Relaxed structures: I4/mmm ZrAl3(001) on R-3 Mo3Te4(11-20)

9 cells of ZrAl3(001) on 2 of Mo3Te4(11-20), with [010] along [0001]; the film is strained by −1.0% and −1.8% in the plane and +0.9% along its normal. The learned potential PET-MAD placed the film on the substrate, for up to three pairs of terminations. DFT then relaxed up to 6 Å on each side of the interface, with the rest of the substrate held and the rest of the film rigid, and the same atoms of each slab alone.

The interface (108 Al, 36 Mo, 48 Te and 36 Zr atoms), relaxed in r2SCAN+rVV10:
228
Lattice="6.494 9.8195 0 -7.734 9.8195 0 0 0 46.08" pbc="T T F"
Te 2.513 4.142 6.938
Te 1.893 13.961 6.938
Te -1.111 4.375 8.169
Te -1.731 14.195 8.169
Mo -3.385 5.942 8.621
Mo 3.729 5.942 8.621
Te -5.664 7.411 8.736
Te 1.45 7.411 8.736
Mo -4.074 13.138 9.283
Mo 3.04 13.138 9.283
Mo 1.475 4.766 9.462
Mo 0.855 14.585 9.462
Te -1.988 7.784 10.074
Te 5.126 7.784 10.074
Te -6.344 11.871 10.079
Te 0.769 11.871 10.079
Mo -2.079 5.119 10.752
Mo -2.699 14.939 10.752
Mo -4.307 6.583 10.991
Mo 2.807 6.583 10.991
Te -2.594 12.237 11.417
Te 4.52 12.237 11.417
Mo -5.019 13.703 11.648
Mo 2.095 13.703 11.648
Te 0.486 5.514 11.978
Te -5.005 9.146 12.039
Te 2.109 9.146 12.039
Te -0.134 15.334 11.978
Te -3.054 5.597 13.305
Te -3.674 15.417 13.305
Te -1.421 9.222 13.375
Te 5.692 9.222 13.375
Mo -3.665 10.847 13.7
Mo 3.449 10.847 13.7
Te -6.054 12.286 13.892
Te 1.06 12.286 13.892
Mo -3.753 8.173 14.347
Mo 3.361 8.173 14.347
Mo -5.974 9.642 14.589
Mo 1.14 9.642 14.589
Te -1.677 2.843 15.237
Te 1.057 6.977 15.237
Te -2.297 12.662 15.237
Te 0.437 16.796 15.237
Mo -2.38 9.997 15.885
Mo 4.734 9.997 15.885
Mo -4.601 11.466 16.127
Mo 2.513 11.466 16.127
Te -2.3 7.353 16.582
Te 4.814 7.353 16.582
Mo -4.689 8.792 16.774
Mo 2.425 8.792 16.774
Te -6.932 10.417 17.099
Te 0.182 10.417 17.099
Te 2.434 4.222 17.169
Te 1.815 14.042 17.169
Te -3.359 10.503 18.439
Te 3.732 10.529 18.434
Te -1.787 14.149 18.51
Te -1.201 4.34 18.601
Mo 3.725 5.94 18.823
Mo -3.392 5.914 18.972
Te 1.296 7.394 18.965
Te 0.726 17.133 18.985
Mo -4.11 13.087 19.452
Mo 1.429 4.734 19.585
Mo 2.992 13.069 19.558
Mo 0.804 14.487 19.689
Te 1.276 2.105 20.282
Te 4.998 7.781 20.491
Te 0.662 11.852 20.529
Te -2.152 7.709 20.817
Mo -2.916 14.83 21.041
Mo -2.318 4.957 21.245
Mo 2.686 6.515 21.24
Mo -4.482 6.458 21.439
Te 4.491 11.921 21.77
Te -2.897 12.051 21.79
Te -5.608 9.088 21.948
Mo -5.114 13.694 21.922
Te 0.318 5.299 21.989
Te -0.436 15.198 22.039
Mo 2.042 13.695 22.068
Te 1.484 8.98 22.274
Al -3.045 16.764 23.332
Zr -0.162 3.17 24.015
Al -3.935 8.075 23.967
Zr 4.102 9.698 23.998
Zr -2.45 14.039 24.031
Zr 1.968 6.435 24.1
Zr -1.202 8.6 24.144
Zr -4.579 10.852 24.1
Zr -0.248 17.304 24.118
Al -7.338 10.24 24.184
Zr 0.853 11.824 24.192
Zr -3.454 5.392 24.309
Al -1.831 11.27 24.326
Al 3.512 12.508 24.284
Al -0.796 5.918 24.443
Al -5.183 13.517 24.499
Al 0.389 14.531 24.469
Al 1.457 9.145 24.811
Al -5.67 9.17 26.215
Al -2.957 9.684 26.232
Al 5.263 11.319 26.206
Al -4.054 15.178 26.25
Al -1.399 15.723 26.221
Al -1.924 18.441 26.184
Al -1.808 4.222 26.3
Al 0.923 4.779 26.304
Al -5.098 6.473 26.286
Al -2.392 7.014 26.312
Al 3.205 8.002 26.275
Al 2.578 10.867 26.325
Al -6.272 11.85 26.261
Al -3.493 12.417 26.281
Al -0.793 12.968 26.289
Al 0.325 7.46 26.369
Al -0.28 10.283 26.352
Al 1.953 13.504 26.364
Zr -0.165 3.146 28.339
Zr 4.185 9.706 28.343
Zr -4.598 10.788 28.331
Zr -2.429 14.073 28.337
Zr -0.266 17.351 28.296
Zr -3.458 5.344 28.357
Zr 2.025 6.418 28.365
Zr -1.307 8.617 28.372
Al 1.45 9.146 28.42
Al -7.326 10.241 28.403
Zr 0.869 11.882 28.375
Al -5.16 13.514 28.436
Al 0.298 14.62 28.434
Al -0.726 5.88 28.504
Al -4.034 8.07 28.475
Al -1.873 11.342 28.489
Al 3.606 12.434 28.503
Al -2.983 16.8 28.486
Al -1.808 4.248 30.607
Al 0.927 4.795 30.608
Al -2.373 6.977 30.608
Al 0.357 7.521 30.607
Al 3.091 8.068 30.608
Al -5.673 9.159 30.608
Al -2.943 9.703 30.607
Al -0.208 10.25 30.608
Al 2.521 10.794 30.607
Al 5.256 11.341 30.608
Al -6.242 11.885 30.607
Al -3.508 12.432 30.608
Al -0.778 12.976 30.607
Al 1.956 13.523 30.608
Al -4.078 15.158 30.607
Al -1.343 15.705 30.608
Al 1.387 16.249 30.607
Al -1.913 18.431 30.607
Al -0.161 3.156 32.775
Al -3.46 5.338 32.775
Al 2.004 6.429 32.775
Al -1.296 8.611 32.775
Al 4.169 9.702 32.775
Al -4.595 10.793 32.775
Al 0.869 11.885 32.775
Al -2.43 14.067 32.775
Al -0.266 17.34 32.775
Zr -0.727 5.883 32.87
Zr -4.027 8.065 32.87
Zr 1.437 9.156 32.87
Zr -7.326 10.247 32.87
Zr -1.862 11.338 32.87
Zr 3.602 12.429 32.87
Zr -5.162 13.52 32.87
Zr 0.303 14.611 32.87
Zr -2.997 16.794 32.87
Al -1.816 4.25 34.915
Al 0.919 4.792 34.914
Al -2.381 6.974 34.914
Al 0.349 7.523 34.915
Al 3.084 8.066 34.914
Al -5.68 9.157 34.914
Al -2.951 9.705 34.915
Al -0.216 10.248 34.914
Al 2.514 10.796 34.915
Al 5.248 11.339 34.914
Al -6.25 11.887 34.915
Al -3.515 12.43 34.914
Al -0.786 12.978 34.915
Al 1.949 13.521 34.914
Al -4.085 15.16 34.915
Al -1.351 15.703 34.914
Al 1.379 16.251 34.915
Al -1.921 18.433 34.915
Zr -0.731 5.883 36.97
Zr -4.03 8.065 36.97
Zr 1.434 9.156 36.97
Zr -7.33 10.248 36.97
Zr -1.866 11.339 36.97
Zr 3.599 12.43 36.97
Zr -5.165 13.521 36.97
Zr 0.299 14.612 36.97
Zr -3 16.794 36.97
Al -0.166 3.156 37.058
Al -3.465 5.338 37.058
Al 1.999 6.429 37.058
Al -1.301 8.611 37.058
Al 4.164 9.703 37.058
Al -4.6 10.794 37.058
Al 0.864 11.885 37.058
Al -2.435 14.067 37.058
Al -0.271 17.34 37.058
Al -1.812 4.247 39.188
Al 0.917 4.794 39.189
Al -2.382 6.976 39.189
Al 0.353 7.52 39.188
Al 3.082 8.067 39.189
Al -5.682 9.158 39.189
Al -2.947 9.702 39.188
Al -0.218 10.249 39.189
Al 2.517 10.793 39.188
Al 5.246 11.34 39.189
Al -6.247 11.884 39.188
Al -3.517 12.431 39.189
Al -0.782 12.976 39.188
Al 1.947 13.523 39.189
Al -4.082 15.158 39.188
Al -1.353 15.705 39.189
Al 1.382 16.249 39.188
Al -1.917 18.431 39.188

The strained slab of I4/mmm ZrAl3(001) alone (108 Al and 36 Zr atoms), relaxed in r2SCAN+rVV10:
144
Lattice="6.494 9.8195 0 -7.734 9.8195 0 0 0 28.8" pbc="T T F"
Al -0.708 5.886 6.848
Al -4.008 8.068 6.848
Al 1.456 9.159 6.848
Al -7.307 10.25 6.848
Al -1.843 11.341 6.848
Al 3.621 12.432 6.848
Al -5.143 13.524 6.848
Al 0.321 14.615 6.848
Al -2.978 16.797 6.848
Zr -0.141 3.159 7.026
Zr -3.44 5.341 7.026
Zr 2.024 6.432 7.026
Zr -1.276 8.614 7.026
Zr 4.188 9.705 7.026
Zr -4.575 10.796 7.026
Zr 0.889 11.887 7.026
Zr -2.411 14.069 7.026
Zr -0.246 17.343 7.026
Al -1.791 4.25 8.996
Al 0.941 4.796 8.999
Al -2.359 6.978 8.999
Al 0.374 7.523 8.996
Al 3.105 8.069 8.999
Al -5.658 9.16 8.999
Al -2.926 9.705 8.996
Al -0.194 10.251 8.999
Al 2.538 10.796 8.996
Al 5.27 11.342 8.999
Al -6.226 11.887 8.996
Al -3.494 12.433 8.999
Al -0.761 12.978 8.996
Al 1.97 13.524 8.999
Al -4.061 15.16 8.996
Al -1.329 15.706 8.999
Al 1.403 16.251 8.996
Al -1.896 18.433 8.996
Zr -0.142 3.159 11.048
Zr -3.441 5.341 11.048
Zr 2.023 6.433 11.048
Zr -1.276 8.615 11.048
Zr 4.188 9.706 11.048
Zr -4.576 10.797 11.048
Zr 0.888 11.888 11.048
Zr -2.411 14.07 11.048
Zr -0.247 17.343 11.048
Al -0.709 5.887 11.175
Al -4.008 8.069 11.175
Al 1.456 9.16 11.174
Al -7.308 10.251 11.175
Al -1.843 11.342 11.174
Al 3.621 12.433 11.174
Al -5.143 13.524 11.175
Al 0.321 14.615 11.174
Al -2.978 16.797 11.175
Al -1.791 4.25 13.319
Al 0.944 4.797 13.32
Al -2.356 6.979 13.32
Al 0.374 7.523 13.319
Al 3.109 8.07 13.32
Al -5.655 9.161 13.32
Al -2.925 9.705 13.319
Al -0.191 10.252 13.32
Al 2.539 10.796 13.319
Al 5.273 11.343 13.32
Al -6.225 11.887 13.319
Al -3.49 12.434 13.32
Al -0.761 12.978 13.319
Al 1.974 13.525 13.32
Al -4.06 15.16 13.319
Al -1.326 15.707 13.32
Al 1.404 16.251 13.319
Al -1.896 18.433 13.319
Al -0.143 3.158 15.487
Al -3.443 5.34 15.487
Al 2.021 6.431 15.487
Al -1.278 8.613 15.487
Al 4.186 9.704 15.487
Al -4.578 10.795 15.487
Al 0.887 11.886 15.487
Al -2.413 14.069 15.487
Al -0.248 17.342 15.487
Zr -0.71 5.885 15.582
Zr -4.009 8.067 15.582
Zr 1.455 9.158 15.582
Zr -7.309 10.249 15.582
Zr -1.845 11.34 15.582
Zr 3.619 12.431 15.582
Zr -5.144 13.522 15.582
Zr 0.32 14.613 15.582
Zr -2.98 16.795 15.582
Al -1.798 4.251 17.627
Al 0.936 4.794 17.625
Al -2.363 6.976 17.625
Al 0.366 7.525 17.627
Al 3.101 8.068 17.625
Al -5.663 9.159 17.625
Al -2.933 9.707 17.627
Al -0.198 10.25 17.625
Al 2.531 10.798 17.627
Al 5.266 11.341 17.625
Al -6.233 11.889 17.627
Al -3.498 12.432 17.625
Al -0.769 12.98 17.627
Al 1.966 13.523 17.625
Al -4.068 15.162 17.627
Al -1.333 15.705 17.625
Al 1.396 16.253 17.627
Al -1.903 18.435 17.627
Zr -0.713 5.885 19.682
Zr -4.013 8.067 19.682
Zr 1.451 9.158 19.682
Zr -7.312 10.249 19.682
Zr -1.848 11.341 19.682
Zr 3.616 12.431 19.682
Zr -5.148 13.523 19.682
Zr 0.317 14.614 19.682
Zr -2.983 16.796 19.682
Al -0.148 3.158 19.77
Al -3.448 5.34 19.77
Al 2.017 6.431 19.77
Al -1.283 8.613 19.77
Al 4.181 9.704 19.77
Al -4.583 10.796 19.77
Al 0.882 11.887 19.77
Al -2.418 14.069 19.77
Al -0.253 17.342 19.77
Al -1.795 4.249 21.899
Al 0.934 4.796 21.901
Al -2.365 6.978 21.901
Al 0.37 7.522 21.899
Al 3.099 8.069 21.901
Al -5.665 9.16 21.901
Al -2.93 9.704 21.899
Al -0.2 10.251 21.901
Al 2.535 10.795 21.899
Al 5.264 11.342 21.901
Al -6.229 11.886 21.899
Al -3.5 12.433 21.901
Al -0.765 12.977 21.899
Al 1.964 13.525 21.901
Al -4.064 15.16 21.899
Al -1.335 15.707 21.901
Al 1.4 16.251 21.899
Al -1.9 18.433 21.899

The interface (108 Al, 36 Mo, 48 Te and 36 Zr atoms), relaxed in r2SCAN+rVV10:
228
Lattice="6.494 9.8195 0 -7.734 9.8195 0 0 0 46.08" pbc="T T F"
Te 2.513 4.142 6.984
Te 1.893 13.961 6.984
Te -1.111 4.375 8.214
Te -1.731 14.195 8.214
Mo -3.385 5.942 8.666
Mo 3.729 5.942 8.666
Te -5.664 7.411 8.781
Te 1.45 7.411 8.781
Mo -4.074 13.138 9.328
Mo 3.04 13.138 9.328
Mo 1.475 4.766 9.507
Mo 0.855 14.585 9.507
Te -1.988 7.784 10.119
Te 5.126 7.784 10.119
Te -6.344 11.871 10.124
Te 0.769 11.871 10.124
Mo -2.079 5.119 10.797
Mo -2.699 14.939 10.797
Mo -4.307 6.583 11.036
Mo 2.807 6.583 11.036
Te -2.594 12.237 11.462
Te 4.52 12.237 11.462
Mo -5.019 13.703 11.693
Mo 2.095 13.703 11.693
Te 0.486 5.514 12.023
Te -0.134 15.334 12.023
Te -5.005 9.146 12.084
Te 2.109 9.146 12.084
Te -3.054 5.597 13.35
Te -3.674 15.417 13.35
Te -1.421 9.222 13.42
Te 5.692 9.222 13.42
Mo -3.665 10.847 13.745
Mo 3.449 10.847 13.745
Te -6.054 12.286 13.937
Te 1.06 12.286 13.937
Mo -3.753 8.173 14.392
Mo 3.361 8.173 14.392
Mo -5.974 9.642 14.634
Mo 1.14 9.642 14.634
Te -1.677 2.843 15.282
Te 1.057 6.977 15.282
Te -2.297 12.662 15.282
Te 0.437 16.796 15.282
Mo -2.38 9.997 15.93
Mo 4.734 9.997 15.93
Mo -4.601 11.466 16.172
Mo 2.513 11.466 16.172
Te -2.3 7.353 16.627
Te 4.814 7.353 16.627
Mo -4.689 8.792 16.819
Mo 2.425 8.792 16.819
Te -6.932 10.417 17.144
Te 0.182 10.417 17.144
Te 2.434 4.222 17.214
Te 1.815 14.042 17.214
Te -3.355 10.485 18.462
Te 3.738 10.55 18.496
Te -1.792 14.155 18.559
Te -1.197 4.425 18.707
Mo 3.722 5.911 18.893
Mo -3.421 5.968 19.011
Te 1.328 7.337 19.07
Te -5.801 7.424 19.051
Mo -4.093 13.047 19.491
Mo 2.973 13.143 19.583
Mo 1.441 4.672 19.693
Mo 0.787 14.57 19.681
Te 1.27 2.032 20.279
Te 0.653 11.896 20.386
Te 4.975 7.69 20.466
Te -2.119 7.874 20.93
Mo -2.897 14.787 21.199
Mo -2.356 5.112 21.278
Mo 2.705 6.459 21.417
Mo -4.488 6.572 21.372
Te -2.64 12.043 21.616
Te 4.298 12.233 21.884
Mo -5.016 13.494 21.939
Te -0.415 15.413 22.003
Te 2.184 9.11 22.058
Mo 1.832 13.717 22.058
Te 0.383 5.179 22.18
Te -6.085 9.201 22.307
Al 4.253 6.728 23.81
Al 0.438 11.897 23.947
Al -3.82 5.447 23.984
Al -1.891 8.495 23.956
Al -3.055 13.928 24.028
Al -5.035 11.013 24.062
Al 1.658 6.592 24.151
Al -4.539 8.011 24.197
Al 0.698 9.29 24.2
Al 3.634 9.742 24.205
Al -2.179 11.209 24.161
Al -0.752 17.259 24.217
Al -0.155 0.414 24.251
Al -0.761 3.063 24.293
Al -1.243 5.872 24.278
Al 2.953 12.545 24.264
Al 0.078 14.438 24.326
Al 2.009 3.733 24.4
Zr 5.28 8.543 26.24
Al -6.205 9.147 26.248
Zr -3.461 9.705 26.225
Al -1.892 15.636 26.171
Al 0.401 4.806 26.319
Al -2.898 6.982 26.313
Zr -0.172 7.541 26.263
Al 2.559 8.089 26.278
Zr 1.973 10.807 26.34
Al -4.041 12.435 26.332
Zr -1.294 12.944 26.262
Zr 0.875 16.239 26.346
Zr 0.936 2.043 26.355
Zr -2.319 4.252 26.351
Zr 3.114 5.351 26.381
Al -0.741 10.251 26.369
Al 4.702 11.309 26.356
Al 1.45 13.508 26.434
Al -0.13 0.403 28.409
Al -0.685 3.151 28.433
Al 2.053 3.687 28.427
Al -3.979 5.345 28.43
Al -1.257 5.902 28.419
Al 1.47 6.437 28.411
Al 4.223 6.968 28.402
Al -4.543 8.072 28.399
Al -1.824 8.618 28.401
Al 0.9 9.155 28.412
Al 3.64 9.685 28.407
Al -5.12 10.775 28.397
Al -2.392 11.331 28.398
Al 0.332 11.877 28.425
Al 3.082 12.417 28.434
Al -2.948 14.056 28.402
Al -0.239 14.605 28.408
Al -0.798 17.334 28.393
Zr 0.963 2.06 30.478
Zr -2.337 4.242 30.478
Zr 3.128 5.333 30.478
Zr -0.172 7.515 30.478
Zr 5.292 8.606 30.478
Zr -3.472 9.697 30.478
Zr 1.993 10.788 30.478
Zr -1.307 12.97 30.478
Zr 0.858 16.243 30.478
Al 0.395 4.788 30.576
Al -2.905 6.97 30.576
Al 2.559 8.061 30.576
Al -6.205 9.152 30.576
Al -0.74 10.243 30.576
Al 4.724 11.334 30.576
Al -4.04 12.425 30.576
Al 1.424 13.516 30.576
Al -1.875 15.698 30.576
Al -0.118 0.426 32.742
Al -0.687 3.152 32.741
Al 2.047 3.699 32.742
Al -3.987 5.334 32.741
Al -1.252 5.881 32.742
Al 1.477 6.425 32.741
Al 4.212 6.972 32.742
Al -4.552 8.063 32.742
Al -1.822 8.607 32.741
Al 0.912 9.154 32.742
Al 3.642 9.698 32.741
Al -5.122 10.789 32.741
Al -2.387 11.336 32.742
Al 0.342 11.88 32.741
Al 3.077 12.427 32.742
Al -2.957 14.062 32.741
Al -0.223 14.609 32.742
Al -0.792 17.335 32.741
Al 0.962 2.059 34.853
Al -2.337 4.241 34.853
Al 3.127 5.332 34.853
Al -0.172 7.514 34.853
Al 5.292 8.605 34.853
Al -3.472 9.696 34.853
Al 1.992 10.787 34.853
Al -1.307 12.969 34.853
Al 0.857 16.242 34.853
Zr 0.396 4.785 35.01
Zr -2.903 6.968 35.01
Zr 2.561 8.059 35.01
Zr -6.203 9.15 35.01
Zr -0.739 10.241 35.01
Zr 4.726 11.332 35.01
Zr -4.038 12.423 35.01
Zr 1.426 13.514 35.01
Zr -1.874 15.696 35.01
Al -0.122 0.424 37.042
Al -0.687 3.151 37.04
Al 2.043 3.698 37.042
Al -3.987 5.333 37.04
Al -1.256 5.88 37.042
Al 1.477 6.425 37.04
Al 4.208 6.971 37.042
Al -4.556 8.062 37.042
Al -1.822 8.607 37.04
Al 0.908 9.153 37.042
Al 3.642 9.698 37.04
Al -5.122 10.789 37.04
Al -2.391 11.335 37.042
Al 0.342 11.88 37.04
Al 3.073 12.426 37.042
Al -2.957 14.062 37.04
Al -0.227 14.608 37.042
Al -0.793 17.335 37.04
Zr 0.39 4.787 39.01
Zr -2.91 6.969 39.01
Zr 2.554 8.06 39.01
Zr -6.209 9.151 39.01
Zr -0.745 10.242 39.01
Zr 4.719 11.333 39.01
Zr -4.045 12.424 39.01
Zr 1.42 13.515 39.01
Zr -1.88 15.697 39.01
Al 0.956 2.061 39.163
Al -2.343 4.243 39.163
Al 3.121 5.334 39.163
Al -0.179 7.516 39.163
Al 5.285 8.607 39.163
Al -3.478 9.698 39.163
Al 1.986 10.789 39.163
Al -1.314 12.971 39.163
Al 0.851 16.244 39.163

The strained slab of I4/mmm ZrAl3(001) alone (108 Al and 36 Zr atoms), relaxed in r2SCAN+rVV10:
144
Lattice="6.494 9.8195 0 -7.734 9.8195 0 0 0 28.8" pbc="T T F"
Al -0.12 0.44 6.932
Al -0.688 3.167 6.936
Al 2.044 3.713 6.932
Al -3.987 5.35 6.936
Al -1.255 5.895 6.932
Al 1.477 6.441 6.936
Al 4.209 6.986 6.932
Al -4.555 8.077 6.932
Al -1.823 8.623 6.936
Al 0.909 9.168 6.932
Al 3.642 9.714 6.936
Al -5.122 10.805 6.936
Al -2.39 11.35 6.932
Al 0.342 11.896 6.936
Al 3.074 12.442 6.932
Al -2.958 14.078 6.936
Al -0.226 14.624 6.932
Al -0.793 17.351 6.936
Al 0.394 4.804 9.037
Al -2.905 6.986 9.037
Al 2.559 8.077 9.037
Al -6.205 9.168 9.037
Al -0.74 10.259 9.037
Al 4.724 11.35 9.037
Al -4.04 12.441 9.037
Al 1.424 13.533 9.037
Al -1.875 15.715 9.037
Zr 0.962 2.076 9.075
Zr -2.338 4.258 9.075
Zr 3.127 5.35 9.075
Zr -0.173 7.532 9.075
Zr 5.291 8.623 9.075
Zr -3.473 9.714 9.075
Zr 1.992 10.805 9.075
Zr -1.308 12.987 9.075
Zr 0.857 16.26 9.075
Al -0.12 0.44 11.162
Al -0.688 3.168 11.164
Al 2.044 3.713 11.162
Al -3.987 5.349 11.164
Al -1.255 5.895 11.162
Al 1.477 6.441 11.164
Al 4.209 6.986 11.162
Al -4.555 8.077 11.162
Al -1.823 8.623 11.164
Al 0.909 9.168 11.162
Al 3.642 9.714 11.164
Al -5.122 10.805 11.164
Al -2.39 11.35 11.162
Al 0.342 11.896 11.164
Al 3.074 12.441 11.162
Al -2.958 14.078 11.164
Al -0.225 14.624 11.162
Al -0.793 17.351 11.164
Zr 0.962 2.076 13.218
Zr -2.337 4.258 13.218
Zr 3.127 5.349 13.218
Zr -0.173 7.532 13.218
Zr 5.292 8.623 13.218
Zr -3.472 9.714 13.218
Zr 1.992 10.805 13.218
Zr -1.308 12.987 13.218
Zr 0.857 16.26 13.218
Al 0.394 4.804 13.316
Al -2.906 6.987 13.316
Al 2.558 8.078 13.316
Al -6.205 9.169 13.316
Al -0.741 10.26 13.316
Al 4.723 11.351 13.316
Al -4.041 12.442 13.316
Al 1.424 13.533 13.316
Al -1.876 15.715 13.316
Al -0.118 0.442 15.482
Al -0.688 3.168 15.481
Al 2.046 3.716 15.482
Al -3.988 5.351 15.481
Al -1.253 5.898 15.482
Al 1.477 6.442 15.481
Al 4.211 6.989 15.482
Al -4.553 8.08 15.482
Al -1.823 8.624 15.481
Al 0.911 9.171 15.482
Al 3.641 9.715 15.481
Al -5.122 10.806 15.481
Al -2.388 11.353 15.482
Al 0.342 11.897 15.481
Al 3.076 12.444 15.482
Al -2.958 14.079 15.481
Al -0.223 14.626 15.482
Al -0.793 17.352 15.481
Al 0.962 2.075 17.593
Al -2.338 4.258 17.593
Al 3.126 5.349 17.593
Al -0.173 7.531 17.593
Al 5.291 8.622 17.593
Al -3.473 9.713 17.593
Al 1.992 10.804 17.593
Al -1.308 12.986 17.593
Al 0.857 16.259 17.593
Zr 0.396 4.802 17.75
Zr -2.904 6.984 17.75
Zr 2.56 8.075 17.75
Zr -6.204 9.166 17.75
Zr -0.739 10.257 17.75
Zr 4.725 11.348 17.75
Zr -4.039 12.44 17.75
Zr 1.425 13.531 17.75
Zr -1.874 15.713 17.75
Al -0.122 0.441 19.782
Al -0.688 3.168 19.78
Al 2.042 3.714 19.782
Al -3.988 5.35 19.78
Al -1.257 5.896 19.782
Al 1.476 6.441 19.78
Al 4.207 6.987 19.782
Al -4.557 8.079 19.782
Al -1.823 8.623 19.78
Al 0.908 9.17 19.782
Al 3.641 9.714 19.78
Al -5.123 10.806 19.78
Al -2.392 11.352 19.782
Al 0.342 11.897 19.78
Al 3.072 12.443 19.782
Al -2.958 14.079 19.78
Al -0.227 14.625 19.782
Al -0.793 17.352 19.78
Zr 0.389 4.803 21.75
Zr -2.91 6.986 21.75
Zr 2.554 8.076 21.75
Zr -6.21 9.168 21.75
Zr -0.746 10.259 21.75
Zr 4.718 11.35 21.75
Zr -4.045 12.441 21.75
Zr 1.419 13.532 21.75
Zr -1.881 15.714 21.75
Al 0.955 2.078 21.903
Al -2.344 4.26 21.903
Al 3.12 5.351 21.903
Al -0.18 7.533 21.903
Al 5.285 8.624 21.903
Al -3.479 9.715 21.903
Al 1.985 10.806 21.903
Al -1.314 12.988 21.903
Al 0.85 16.261 21.903
